Relaxed surfaces of Zr4FeN2 (Cmcm)

Miller indices refer to the conventional cell with roughly a = 3.3 Å, b = 11.1 Å, c = 11.7 Å. A slab's termination, or an adsorbate's site, needn't be the most stable one. Unless it was free, the lattice is the bulk crystal's, which may come from another functional.

A (023) slab (16 Fe, 32 N and 64 Zr atoms, net moment 0.9 μB), relaxed in r2SCAN:
112
Lattice="3.2999 0 0 0 40.4664 0 0 0 27.694" pbc="T T F"
Zr 0 3.319 7.773
Zr 1.65 6.172 7.9
Zr 0 8.957 7.934
Zr 0 26.387 8.129
Zr 1.65 29.211 8.075
Zr 0 12.582 8.383
Zr 1.65 32.84 8.508
N 1.65 14.092 8.722
N 0 34.352 8.837
N 1.65 4.138 8.933
Fe 0 0.756 9.024
Fe 1.65 10.505 8.986
Fe 1.65 20.893 9.096
Fe 0 30.753 9.127
N 0 7.052 9.169
Zr 0 15.601 9.223
N 0 24.644 9.198
N 1.65 17.223 9.312
N 1.65 27.316 9.317
Zr 1.65 35.857 9.33
N 0 37.484 9.425
Zr 0 18.763 9.592
Zr 1.65 39.038 9.663
Zr 0 5.079 10.26
Zr 0 22.689 10.284
Zr 1.65 2.299 10.369
Zr 1.65 25.369 10.482
Zr 1.65 7.851 10.643
Zr 0 28.172 10.786
Zr 0 10.66 11.009
Zr 1.65 13.363 10.983
Zr 0 33.641 11.109
Zr 1.65 30.948 11.151
Zr 1.65 17.041 11.559
Zr 0 37.299 11.666
N 0 18.649 11.809
N 1.65 38.894 11.891
N 0 8.648 12.045
Fe 0 15.03 12.024
Zr 1.65 20.264 12.135
Zr 0 0.005 12.232
N 1.65 28.941 12.202
Fe 1.65 35.301 12.175
Fe 1.65 5.174 12.366
N 1.65 11.527 12.394
N 1.65 1.583 12.537
N 0 21.845 12.467
N 0 31.823 12.528
Fe 0 25.449 12.587
Zr 0 3.18 12.937
Zr 1.65 23.408 12.959
Zr 1.65 9.515 13.391
Zr 0 6.767 13.473
Zr 0 29.805 13.526
Zr 1.65 27.053 13.618
Zr 0 12.342 13.784
Zr 1.65 32.638 13.91
Zr 0 17.926 14.076
Zr 1.65 15.174 14.168
Zr 1.65 38.212 14.221
Zr 0 35.464 14.303
Zr 0 21.571 14.735
Zr 1.65 1.332 14.757
Fe 1.65 19.531 15.107
N 0 2.93 15.157
N 1.65 13.156 15.166
N 1.65 23.134 15.227
N 0 33.453 15.3
Fe 0 39.805 15.328
Zr 1.65 4.508 15.462
Fe 0 9.678 15.519
N 0 16.038 15.492
Zr 0 24.715 15.559
N 1.65 36.331 15.649
Fe 1.65 29.949 15.67
N 0 6.085 15.803
N 1.65 26.33 15.885
Zr 1.65 7.68 16.028
Zr 0 27.938 16.135
Zr 0 14.031 16.543
Zr 1.65 11.338 16.585
Zr 0 31.617 16.711
Zr 1.65 34.319 16.685
Zr 1.65 16.807 16.908
Zr 0 37.128 17.051
Zr 0 19.61 17.212
Zr 0 2.214 17.325
Zr 1.65 22.29 17.41
Zr 1.65 39.9 17.434
Zr 0 5.941 18.031
Zr 1.65 26.216 18.102
N 1.65 7.495 18.269
Zr 0 9.122 18.364
N 0 17.664 18.377
N 0 27.756 18.382
N 1.65 20.335 18.496
Zr 1.65 29.378 18.471
N 1.65 37.927 18.525
Fe 1.65 14.226 18.567
Fe 0 24.086 18.598
Fe 1.65 3.757 18.67
Fe 0 34.474 18.708
N 0 0.375 18.761
N 1.65 10.627 18.857
N 0 30.887 18.972
Zr 0 12.139 19.186
Zr 1.65 32.397 19.311
Zr 0 15.769 19.619
Zr 1.65 18.592 19.565
Zr 1.65 36.022 19.76
Zr 0 38.807 19.794
Zr 1.65 1.193 19.921

A (021) slab (12 Fe, 24 N and 48 Zr atoms, net moment 4.1 μB), relaxed in r2SCAN:
84
Lattice="3.2999 0 0 0 25.7604 0 0 0 29.9555" pbc="T T F"
Zr 1.65 2.189 7.788
Zr 0 20.862 8.2
Zr 0 24.91 8.18
Zr 1.65 7.921 8.256
Zr 1.65 11.998 8.267
N 0 3.441 8.482
N 1.65 9.946 8.635
N 0 22.884 8.595
N 1.65 16.643 8.846
Zr 1.65 4.785 9.497
Zr 0 17.714 9.46
Fe 1.65 0.253 9.708
Fe 0 12.864 9.884
Fe 1.65 20.05 9.913
Fe 0 6.975 9.95
Zr 0 9.936 10.13
Zr 1.65 22.786 10.118
Zr 1.65 15.146 10.214
Zr 0 2.296 10.43
N 0 16.36 11.312
N 1.65 3.536 11.404
N 1.65 9.966 11.721
N 0 22.881 11.69
Zr 0 25.121 11.745
Zr 1.65 12.206 11.772
Zr 1.65 7.666 11.914
Zr 0 20.547 11.896
Zr 0 4.748 12.458
Zr 1.65 17.56 12.5
Zr 1.65 1.789 13.047
Zr 0 14.643 13.01
Zr 0 10.056 13.343
Zr 1.65 22.953 13.31
N 1.65 25.215 13.331
N 0 12.312 13.384
N 1.65 5.973 13.489
N 0 18.831 13.461
Zr 0 7.145 14.616
Zr 1.65 20.018 14.6
Fe 1.65 15.519 14.743
Fe 0 2.645 14.771
Zr 1.65 12.359 14.992
Zr 0 25.216 14.964
Fe 1.65 9.17 15.185
Fe 0 22.057 15.212
Zr 1.65 4.67 15.34
Zr 0 17.558 15.356
N 0 5.842 16.467
N 1.65 18.745 16.495
Zr 1.65 1.758 16.612
N 0 12.36 16.625
Zr 0 14.622 16.645
N 1.65 25.263 16.571
Zr 0 10.025 16.909
Zr 1.65 22.932 16.946
Zr 1.65 7.067 17.497
Zr 0 20.015 17.456
Zr 0 4.149 18.042
Zr 1.65 17.028 18.06
N 0 1.849 18.235
Zr 1.65 12.454 18.21
Zr 0 25.369 18.184
N 1.65 14.694 18.265
N 0 8.279 18.552
N 1.65 21.215 18.644
Zr 1.65 9.519 19.525
Zr 0 22.429 19.741
Zr 1.65 1.878 19.826
Zr 0 14.789 19.838
Fe 1.65 4.84 20.005
Fe 0 17.525 20.042
Fe 1.65 24.711 20.071
Fe 0 11.562 20.248
Zr 0 7.03 20.459
Zr 1.65 19.861 20.495
N 0 20.933 21.109
N 0 1.868 21.32
N 1.65 14.691 21.361
N 1.65 8.374 21.473
Zr 0 3.894 21.7
Zr 0 25.577 21.688
Zr 1.65 12.665 21.776
Zr 1.65 16.713 21.756
Zr 0 9.626 22.167

A (133) slab (20 Fe, 40 N and 80 Zr atoms, net moment 2.7 μB), relaxed in r2SCAN:
140
Lattice="14.8238 0 0 6.6112 13.7753 0 0 0 26.5181" pbc="T T F"
N 6.285 11.909 7.799
Fe 8.305 2.238 8.207
Fe 15.797 2.23 8.156
Zr 5.806 2.301 8.326
Zr 13.28 2.349 8.37
Zr 19.159 12.496 8.369
N 17.024 12.845 8.877
Zr 2.96 3.643 8.96
Zr 10.406 3.636 8.996
N 5.221 4.271 8.983
N 12.617 4.3 8.99
Zr 6.439 10.257 9
Zr 7.328 13.217 9.031
Zr 13.749 10.13 9.079
Zr 14.951 13.234 9.095
Zr 7.444 4.954 9.322
Zr 14.853 4.975 9.33
N 9.629 5.655 9.337
N 17.024 5.686 9.308
Zr 4.409 6.227 9.472
Zr 11.832 6.235 9.509
N 19.233 10.792 9.639
N 11.822 10.63 9.748
Fe 13.519 0.601 10.125
Zr 9.028 7.696 10.071
Zr 16.438 7.729 10.071
Fe 6.558 7.766 10.053
Fe 13.97 7.857 10.092
Zr 10.954 0.795 10.199
Zr 3.596 0.875 10.245
Zr 9.717 11.085 10.228
Fe 6.13 0.864 10.303
Zr 17.009 11.197 10.258
N 7.383 11.536 10.551
N 14.764 11.551 10.573
Zr 8.197 2.23 10.877
Zr 15.586 2.249 10.865
N 3.002 2.917 11.027
N 10.423 2.914 11.045
Zr 4.391 8.987 11.097
Zr 11.835 8.954 11.165
Zr 12.609 12.032 11.171
Zr 5.205 3.641 11.269
Zr 12.604 3.666 11.301
Zr 20.042 12.01 11.314
N 7.422 4.328 11.387
N 14.826 4.331 11.393
Zr 9.641 4.96 11.608
Zr 17.048 4.959 11.575
N 17.004 9.349 11.61
N 9.595 9.374 11.573
Fe 4.336 6.452 12.006
Fe 11.736 6.445 12.083
Zr 6.9 6.454 12.196
Zr 14.303 6.481 12.172
Zr 7.404 9.807 12.163
Zr 14.797 9.814 12.188
Fe 10.508 13.131 12.239
Zr 7.976 13.215 12.211
Fe 17.904 13.145 12.326
Zr 15.346 13.205 12.289
N 5.2 10.248 12.758
N 12.616 10.272 12.773
Zr 5.982 0.958 12.933
Zr 13.412 0.95 12.955
N 0.8 1.576 13.05
N 8.213 1.566 13.082
Zr 9.61 7.701 13.211
Zr 17.044 7.699 13.208
Zr 2.994 2.3 13.253
Zr 10.427 2.279 13.265
Zr 10.422 10.653 13.307
Zr 17.812 10.655 13.31
N 5.207 3.012 13.436
N 12.621 3.003 13.468
Zr 7.439 3.621 13.585
Zr 14.832 3.629 13.563
N 7.416 8.082 13.745
N 14.832 8.106 13.76
Zr 4.686 5.149 14.229
Fe 16.951 5.208 14.192
Zr 12.056 5.139 14.307
Fe 9.524 5.223 14.279
Zr 5.235 8.54 14.33
Zr 5.729 11.873 14.346
Zr 13.132 11.9 14.322
Zr 12.628 8.547 14.355
Fe 8.296 11.909 14.435
Fe 15.696 11.902 14.512
N 10.437 8.98 14.945
N 17.851 9.005 14.908
Zr 10.391 13.394 14.91
Zr 17.808 13.395 14.944
N 13.418 0.247 15.125
N 5.999 0.251 15.131
Zr 0.817 0.912 15.217
Zr 8.216 0.938 15.249
Zr 14.813 6.344 15.204
Zr 7.423 6.322 15.347
Zr 8.197 9.4 15.353
Zr 15.641 9.367 15.421
N 2.998 1.665 15.474
N 10.419 1.661 15.491
Zr 5.224 2.348 15.641
Zr 12.658 2.33 15.653
N 5.268 6.803 15.946
N 12.649 6.818 15.967
Fe 7.291 3.715 16.215
Zr 9.825 3.703 16.273
Zr 2.467 3.783 16.319
Zr 17.847 7.157 16.26
Zr 10.315 7.269 16.291
Fe 14.725 3.978 16.394
Fe 6.062 10.497 16.426
Zr 18.418 10.625 16.447
Zr 11.004 10.658 16.447
Fe 13.474 10.588 16.465
N 8.21 7.724 16.77
N 15.623 7.562 16.879
Zr 8.2 12.119 17.009
Zr 15.623 12.127 17.046
N 10.403 12.699 17.181
N 17.832 12.668 17.21
Zr 12.588 13.399 17.197
Zr 20.003 13.379 17.188
Zr 5.08 5.12 17.423
Zr 6.283 8.224 17.439
N 0.804 0.278 17.528
N 8.2 0.308 17.535
Zr 3.015 0.943 17.522
Zr 12.704 5.137 17.488
Zr 13.593 8.097 17.518
Zr 10.461 0.936 17.558
N 3.008 5.509 17.641
Zr 14.964 2.23 18.148
Zr 15.696 5.858 18.149
Zr 7.615 2.277 18.192
Fe 5.115 2.341 18.311
Fe 12.448 2.348 18.362
N 13.746 6.445 18.719

A (133) slab (20 Fe, 40 N and 80 Zr atoms, net moment 3.3 μB), relaxed in r2SCAN:
140
Lattice="14.8238 0 0 6.6112 13.7753 0 0 0 25.3762" pbc="T T F"
Fe 6.135 0.93 7.574
Fe 13.534 0.906 7.642
Zr 3.648 1.014 7.791
Zr 11.041 0.998 7.753
Zr 9.425 11.259 7.816
N 7.441 11.535 8.301
Zr 8.184 2.336 8.391
Zr 15.608 2.325 8.425
N 2.99 2.981 8.408
N 10.434 2.967 8.407
N 14.633 11.573 8.417
Zr 11.659 8.838 8.513
Zr 18.989 8.827 8.514
Zr 12.632 11.879 8.512
Zr 20.156 11.919 8.549
Zr 12.651 3.653 8.746
N 7.415 4.363 8.743
Zr 5.229 3.642 8.753
N 14.835 4.352 8.758
Zr 9.619 4.923 8.913
Zr 17.041 4.923 8.915
N 9.605 9.491 9.019
N 17.084 9.314 9.185
Zr 6.815 6.41 9.495
Zr 14.252 6.41 9.512
Fe 4.357 6.542 9.529
Fe 11.763 6.536 9.513
Zr 14.944 9.886 9.504
Zr 15.373 13.2 9.526
Fe 10.449 13.078 9.571
Zr 7.407 9.876 9.693
Zr 7.922 13.272 9.685
Fe 17.979 13.313 9.728
N 5.151 10.229 10.023
N 12.582 10.204 10.031
Zr 5.98 0.905 10.28
Zr 13.404 0.931 10.316
N 8.196 1.585 10.429
N 0.805 1.615 10.486
Zr 9.583 7.711 10.515
Zr 17.037 7.641 10.587
Zr 17.828 10.724 10.618
Zr 10.403 2.302 10.68
Zr 2.989 2.356 10.729
Zr 10.416 10.7 10.706
N 5.214 3.006 10.808
N 12.619 3.032 10.807
Zr 7.428 3.641 11.006
Zr 14.842 3.655 11.022
N 7.373 8.023 11.047
N 14.812 8.027 11.024
Fe 9.543 5.142 11.442
Fe 16.943 5.126 11.477
Zr 4.684 5.16 11.613
Zr 12.105 5.16 11.611
Zr 5.193 8.502 11.62
Zr 12.61 8.489 11.572
Fe 15.727 11.849 11.719
Zr 5.746 11.9 11.733
Zr 13.168 11.871 11.683
Fe 8.3 11.835 11.779
N 10.41 8.937 12.196
N 17.814 8.956 12.201
Zr 10.397 13.417 12.393
Zr 17.821 13.407 12.373
N 6.01 0.246 12.476
N 13.427 0.266 12.528
Zr 8.211 0.94 12.64
Zr 7.42 6.384 12.637
Zr 0.802 1.011 12.736
Zr 14.846 6.361 12.685
Zr 8.205 9.342 12.74
Zr 15.602 9.366 12.691
N 10.41 1.685 12.848
N 3.003 1.705 12.9
Zr 5.227 2.31 12.983
Zr 12.627 2.32 13.003
N 5.215 6.789 13.18
N 12.634 6.77 13.175
Zr 9.878 3.827 13.643
Fe 7.324 3.892 13.597
Zr 2.457 3.855 13.693
Fe 14.721 3.877 13.657
Zr 10.431 7.224 13.756
Zr 17.838 7.238 13.804
Zr 10.94 10.566 13.763
Zr 18.344 10.566 13.765
Fe 6.081 10.584 13.934
Fe 13.506 10.6 13.9
N 8.251 7.703 14.329
N 15.637 7.699 14.352
Zr 8.196 12.085 14.37
Zr 15.607 12.071 14.355
N 10.411 12.72 14.568
N 17.829 12.694 14.569
Zr 12.635 13.37 14.647
Zr 5.209 5.026 14.67
Zr 20.045 13.424 14.696
Zr 12.62 5.003 14.758
Zr 13.411 8.085 14.789
N 8.208 0.336 14.891
N 0.817 0.366 14.947
Zr 6.042 8.015 14.861
Zr 3.033 1.046 15.096
Zr 10.433 1.02 15.06
N 3.043 5.522 15.345
N 10.474 5.497 15.353
Fe 12.469 2.413 15.649
Zr 7.702 2.454 15.691
Zr 8.218 5.85 15.683
Fe 5.175 2.648 15.805
Fe 11.267 9.184 15.848
Zr 15.075 2.526 15.85
Zr 15.505 5.841 15.873
Fe 18.685 9.19 15.864
Zr 8.81 9.316 15.881
Zr 16.196 9.316 15.864
N 13.364 6.413 16.191
N 6.019 6.235 16.357
Zr 6.005 10.804 16.463
Zr 13.408 10.803 16.462
N 8.209 11.363 16.633
N 15.614 11.374 16.619
Zr 10.395 12.084 16.624
Zr 17.797 12.073 16.63
Zr 10.292 3.807 16.828
Zr 2.992 3.847 16.864
Zr 3.966 6.888 16.863
Zr 11.46 6.9 16.862
N 15.815 4.153 16.959
N 12.635 12.745 16.968
N 20.015 12.759 16.969
Zr 7.441 13.39 16.986
Zr 14.841 13.401 16.951
N 8.184 4.191 17.075
Zr 5.365 0.937 17.585
Zr 12.796 0.953 17.623
Zr 6.199 4.467 17.56
Fe 10.303 1.045 17.734
Fe 2.878 1.021 17.802

A (131) slab (20 Fe, 40 N and 80 Zr atoms), relaxed in r2SCAN with the first 54 atoms held:
140
Lattice="12.0977 0 0 -2.7003 14.5758 0 0 0 26.7407" pbc="T T F"
Zr 9.397 6.223 11.3
Zr 8.047 13.511 11.3
N 10.95 1.206 11.682
N 9.599 8.494 11.682
Zr 11.094 3.489 12.031
Zr 9.743 10.776 12.031
Fe 7.048 1.4 12.318
Zr 5.045 3.169 12.306
Fe 5.698 8.688 12.318
Zr 3.695 10.457 12.306
N 4.001 5.232 12.401
Zr 6.148 6.175 12.391
N 2.65 12.52 12.401
Zr 4.798 13.463 12.391
Zr 2.898 7.261 12.502
Zr 1.548 14.549 12.502
Zr 0.999 1.058 12.614
N 3.146 2.002 12.603
Zr -0.351 8.346 12.614
N 1.796 9.29 12.603
Zr 2.102 4.064 12.698
Fe 0.099 5.833 12.686
Zr 0.752 11.352 12.698
Fe -1.251 13.121 12.686
Zr 8.151 3.745 12.973
Zr 6.801 11.033 12.973
N 8.295 6.027 13.322
N 6.945 13.315 13.322
Zr 9.847 1.01 13.704
Zr 8.497 8.298 13.704
N 10.049 3.281 14.085
N 8.699 10.568 14.085
Zr 10.193 5.563 14.434
Zr 8.843 12.851 14.434
Fe 6.148 3.475 14.722
Zr 4.145 5.244 14.71
Fe 4.798 10.763 14.722
Zr 2.794 12.532 14.71
N 4.451 0.018 14.804
Zr 6.598 0.962 14.794
N 3.101 7.306 14.804
Zr 5.248 8.25 14.794
Zr 3.349 2.047 14.905
Zr 1.998 9.335 14.905
Zr 0.099 3.133 15.017
N 2.246 4.076 15.007
Zr -1.251 10.421 15.017
N 0.896 11.364 15.007
Fe 0.549 0.62 15.089
Zr 1.202 6.139 15.101
Fe -0.801 7.908 15.089
Zr -0.148 13.426 15.101
Zr 7.251 5.819 15.376
Zr 5.901 13.107 15.376
Fe 7.546 4.515 7.459
Fe 6.196 11.802 7.459
N 5.872 1.082 7.619
Zr 5.479 6.324 7.603
N 4.522 8.37 7.619
Zr 4.129 13.612 7.603
Fe 2.11 1.68 7.748
Zr 7.948 2.014 7.684
Fe 0.76 8.968 7.748
Zr 6.598 9.302 7.684
Zr 1.774 4.159 7.834
N 3.661 5.16 7.774
Zr 0.423 11.447 7.834
N 2.311 12.448 7.774
Zr 4.802 3.079 7.864
Zr 3.452 10.367 7.864
Zr 2.663 7.241 8.015
Zr 1.313 14.529 8.015
Zr 8.614 6.897 8.247
Zr 7.264 14.185 8.247
N 10.039 1.858 8.522
N 8.689 9.146 8.522
Zr 10.215 4.111 9.013
Zr 8.865 11.399 9.013
N 10.434 6.407 9.309
N 9.084 13.695 9.309
Zr -0.165 1.429 9.614
Zr -1.515 8.716 9.614
Fe 6.647 6.612 9.84
Fe 5.297 13.9 9.84
Zr 5.978 1.081 9.987
N 4.927 3.154 10.017
Zr 7.063 4.079 9.988
Zr 4.628 8.369 9.987
N 3.577 10.442 10.017
Zr 5.712 11.367 9.988
Zr 0.476 6.276 10.082
Zr -0.874 13.564 10.082
Fe 0.933 3.775 10.154
Zr 3.82 5.205 10.152
N 2.676 7.225 10.196
Fe -0.417 11.063 10.154
Zr 2.47 12.493 10.152
N 1.326 14.513 10.196
Zr 2.981 2.007 10.291
Zr 1.63 9.295 10.291
Zr 9.022 1.639 10.619
Zr 7.672 8.927 10.619
N 9.195 3.941 10.913
N 7.845 11.229 10.913
N 8.729 0.797 15.744
N 7.378 8.085 15.744
Zr 8.985 3.086 16.098
Zr 7.635 10.374 16.098
N 9.174 5.348 16.557
N 7.824 12.636 16.557
Zr 10.666 0.358 16.856
Zr 9.315 7.646 16.856
Zr 4.531 0.007 17.05
Zr 3.181 7.294 17.05
N 3.548 2.081 17.247
Zr 2.412 4.111 17.173
Fe 5.251 5.481 17.217
N 2.198 9.368 17.247
Zr 1.061 11.399 17.173
Fe 3.901 12.769 17.217
Zr 5.676 3.016 17.251
Zr 4.325 10.304 17.251
Zr 1.682 0.929 17.425
Fe -0.464 2.699 17.45
Zr -0.74 5.16 17.443
N 1.31 6.145 17.436
Zr 0.332 8.217 17.425
Fe -1.814 9.987 17.45
Zr -2.09 12.448 17.443
N -0.041 13.433 17.436
Zr 7.664 0.593 17.67
Zr 6.314 7.881 17.67
N 7.91 2.834 18.17
N 6.56 10.122 18.17
Zr 8.025 5.192 18.356
Zr 6.675 12.48 18.356
N 9.439 0.177 18.748
N 8.089 7.465 18.748
Zr 9.766 2.243 19.111
Zr 8.416 9.531 19.111

A (021) slab (12 Fe, 24 N and 48 Zr atoms), relaxed in r2SCAN with the first 32 atoms held:
84
Lattice="3.2999 0 0 0 25.7604 0 0 0 29.3858" pbc="T T F"
Zr 0 5.313 11.916
Zr 1.65 18.193 11.916
Zr 1.65 2.363 12.485
Zr 0 15.243 12.485
Zr 1.65 12.293 13.055
Zr 0 25.173 13.055
Zr 1.65 7.723 13.23
Zr 0 20.603 13.23
N 1.65 9.968 13.359
N 0 22.848 13.359
N 0 3.605 13.523
N 1.65 16.485 13.523
Zr 1.65 4.805 14.613
Zr 0 17.685 14.613
Fe 1.65 0.248 14.816
Fe 0 13.128 14.816
Zr 0 9.985 14.978
Zr 1.65 22.865 14.978
Fe 0 6.841 15.139
Fe 1.65 19.721 15.139
Zr 0 2.284 15.342
Zr 1.65 15.164 15.342
N 1.65 3.484 16.433
N 0 16.364 16.433
N 1.65 10.002 16.596
N 0 22.882 16.596
Zr 1.65 12.246 16.725
Zr 0 25.126 16.725
Zr 1.65 7.676 16.901
Zr 0 20.556 16.901
Zr 0 4.726 17.47
Zr 1.65 17.606 17.47
Zr 1.65 12.682 7.799
Zr 0 25.562 7.799
Zr 0 5.528 8.226
Zr 0 9.605 8.157
Zr 1.65 18.408 8.226
Zr 1.65 22.486 8.157
N 1.65 1.054 8.492
N 0 13.934 8.492
N 0 7.562 8.568
N 1.65 20.442 8.568
Zr 0 2.399 9.512
Zr 1.65 15.28 9.512
Fe 1.65 10.735 9.678
Fe 0 23.615 9.678
Fe 1.65 4.602 9.939
Fe 0 17.482 9.939
Zr 1.65 7.531 10.094
Zr 0 20.411 10.094
Zr 0 12.795 10.442
Zr 1.65 25.675 10.442
N 0 1.152 11.422
N 1.65 14.032 11.422
N 0 7.625 11.646
N 1.65 20.505 11.646
Zr 0 9.877 11.732
Zr 1.65 22.757 11.732
Zr 1.65 1.761 18.074
Zr 0 14.641 18.074
Zr 0 10.071 18.219
Zr 1.65 22.952 18.219
N 0 12.316 18.299
N 1.65 25.196 18.299
N 1.65 5.921 18.631
N 0 18.802 18.631
Zr 0 7.125 19.719
Zr 1.65 20.005 19.718
Zr 1.65 12.345 19.894
Zr 0 25.225 19.893
Fe 0 2.245 20.049
Fe 1.65 15.125 20.049
Fe 1.65 9.392 20.082
Fe 0 22.273 20.082
Zr 1.65 4.567 20.499
Zr 0 17.447 20.499
N 0 5.642 21.102
N 1.65 18.522 21.102
N 0 12.275 21.391
N 1.65 25.155 21.391
Zr 0 10.224 21.713
Zr 1.65 23.104 21.713
Zr 1.65 1.424 21.768
Zr 0 14.304 21.768

A (023) slab (16 Fe, 32 N and 64 Zr atoms), relaxed in r2SCAN with the first 44 atoms held:
112
Lattice="3.2999 0 0 0 40.4664 0 0 0 27.3313" pbc="T T F"
Zr 1.65 1.339 11.612
Zr 0 21.572 11.612
N 0 2.921 11.969
N 1.65 23.154 11.969
N 1.65 13.185 12.073
N 0 33.418 12.073
Fe 1.65 19.542 12.158
Fe 0 39.775 12.158
Zr 1.65 4.513 12.26
Zr 0 24.746 12.26
Fe 0 9.717 12.363
N 0 16.073 12.447
Fe 1.65 29.95 12.363
N 1.65 36.307 12.447
N 0 6.105 12.551
N 1.65 26.338 12.551
Zr 1.65 7.687 12.909
Zr 0 27.92 12.909
Zr 0 14.057 13.441
Zr 1.65 34.29 13.441
Zr 1.65 11.312 13.484
Zr 0 31.545 13.484
Zr 1.65 16.886 13.847
Zr 0 37.119 13.847
Zr 0 2.226 14.21
Zr 1.65 22.46 14.21
Zr 0 19.715 14.253
Zr 1.65 39.948 14.253
Zr 0 5.852 14.785
Zr 1.65 26.085 14.785
N 1.65 7.433 15.143
N 0 27.667 15.143
N 0 17.698 15.247
N 1.65 37.931 15.247
Fe 1.65 3.821 15.331
Fe 0 24.054 15.331
Zr 0 9.025 15.434
Zr 1.65 29.259 15.434
Fe 1.65 14.23 15.536
Fe 0 34.463 15.536
N 0 0.353 15.621
N 1.65 20.586 15.621
N 1.65 10.617 15.725
N 0 30.851 15.725
Zr 1.65 7.863 7.775
Zr 0 28.096 7.775
Zr 0 10.72 7.917
Zr 1.65 30.954 7.917
Zr 1.65 13.512 7.969
Zr 0 33.745 7.969
Zr 1.65 17.143 8.446
Zr 0 37.376 8.446
N 0 18.647 8.783
N 1.65 38.88 8.783
N 0 8.668 8.937
N 1.65 28.901 8.937
Fe 1.65 5.278 9.011
Fe 0 15.051 9.036
Fe 0 25.511 9.011
Fe 1.65 35.285 9.036
N 1.65 11.6 9.191
N 0 31.833 9.191
Zr 1.65 20.159 9.281
Zr 0 40.392 9.281
N 1.65 1.545 9.385
N 0 21.779 9.385
Zr 0 3.092 9.687
Zr 1.65 23.325 9.687
Zr 1.65 9.612 10.264
Zr 0 29.846 10.264
Zr 0 6.809 10.363
Zr 1.65 27.043 10.363
Zr 0 12.393 10.667
Zr 1.65 32.626 10.667
Zr 1.65 15.204 11.057
Zr 0 17.912 11.05
Zr 0 35.437 11.057
Zr 1.65 38.146 11.05
Zr 0 12.216 16.022
Zr 1.65 32.45 16.022
Zr 0 15.879 16.64
Zr 1.65 18.575 16.634
Zr 1.65 36.112 16.64
Zr 0 38.808 16.634
Zr 1.65 1.141 17.018
Zr 0 21.374 17.018
Zr 0 3.958 17.366
Zr 1.65 6.633 17.418
Zr 1.65 24.192 17.366
Zr 0 26.867 17.418
Zr 1.65 10.509 17.977
Zr 0 30.742 17.977
N 0 12.038 18.276
N 1.65 32.271 18.276
Zr 1.65 13.647 18.378
Zr 0 33.88 18.378
N 0 1.991 18.507
N 1.65 22.224 18.507
N 1.65 4.687 18.631
Fe 0 8.418 18.56
N 0 24.92 18.631
Fe 1.65 28.651 18.56
Fe 0 18.779 18.655
Fe 1.65 39.012 18.655
N 0 15.161 18.897
N 1.65 35.394 18.897
Zr 1.65 16.665 19.244
Zr 0 36.899 19.244
Zr 0 0.084 19.727
Zr 1.65 2.937 19.696
Zr 1.65 20.317 19.727
Zr 0 23.17 19.696

A (012) slab (8 Fe, 16 N and 32 Zr atoms, net moment 0.2 μB), relaxed in r2SCAN with the first 25 atoms held:
56
Lattice="3.2999 0 0 0 24.9486 0 0 0 24.5697" pbc="T T F"
Fe 0 0.295 10.802
Zr 1.65 13.169 11.013
Zr 1.65 16.838 11.123
Zr 0 4.737 11.319
N 0 18.453 11.276
Zr 1.65 7.595 11.362
Zr 0 10.452 11.405
Zr 1.65 20.069 11.362
N 0 21.685 11.448
Zr 1.65 23.299 11.602
Zr 1.65 2.02 11.712
Fe 0 14.894 11.922
N 0 8.578 12.647
N 1.65 11.491 12.651
Fe 1.65 5.175 13.376
Zr 0 18.049 13.587
Zr 0 21.718 13.696
N 1.65 23.332 13.85
Zr 0 0 13.936
Zr 1.65 9.617 13.893
Zr 0 12.474 13.936
N 1.65 1.616 14.022
Zr 1.65 15.332 13.979
Zr 0 3.231 14.175
Zr 0 6.899 14.285
N 1.65 1.867 7.846
N 0 23.662 7.935
Fe 1.65 20.229 7.981
Zr 1.65 24.814 8.317
Zr 0 8.399 8.551
Zr 0 12.026 8.552
N 1.65 13.572 8.684
Zr 0 2.683 8.763
Zr 1.65 5.647 8.867
N 1.65 16.733 8.887
Zr 0 15.134 8.986
Zr 0 18.309 9.01
Zr 0 22.034 9.174
Fe 1.65 10.039 9.416
N 0 6.62 10.02
N 1.65 3.802 10.09
Fe 1.65 19.795 14.831
N 0 16.381 15.221
N 1.65 13.451 15.279
Fe 0 10.048 15.889
Zr 1.65 23.028 16.056
Zr 1.65 1.739 16.293
Zr 1.65 4.924 16.314
Zr 1.65 17.394 16.258
N 0 3.308 16.417
Zr 0 14.461 16.434
N 0 6.493 16.619
Zr 0 20.325 16.635
Zr 1.65 8.033 16.743
Zr 1.65 11.702 16.753
Fe 0 24.694 17.317

A (010) slab (4 Fe, 8 N and 16 Zr atoms, net moment 1.4 μB), relaxed in r2SCAN:
28
Lattice="3.2999 0 0 0 11.6389 0 0 0 25.6121" pbc="T T F"
Zr 1.65 1.177 7.61
Zr 1.65 4.642 7.61
Fe 0 2.91 8.673
N 1.65 6.407 8.712
N 1.65 11.052 8.712
Zr 1.65 8.729 9.205
Zr 0 5.898 10.073
Zr 0 11.56 10.073
Zr 1.65 2.91 10.757
Fe 0 8.729 11.102
N 1.65 0.699 11.538
N 1.65 5.121 11.538
Zr 1.65 7.131 12.591
Zr 1.65 10.327 12.591
Zr 0 1.312 13.021
Zr 0 4.508 13.021
N 0 6.518 14.074
N 0 10.94 14.074
Fe 1.65 2.91 14.51
Zr 0 8.729 14.855
Zr 1.65 0.079 15.539
Zr 1.65 5.741 15.539
Zr 0 2.91 16.407
N 0 0.587 16.9
N 0 5.232 16.9
Fe 1.65 8.729 16.939
Zr 0 6.997 18.002
Zr 0 10.462 18.002
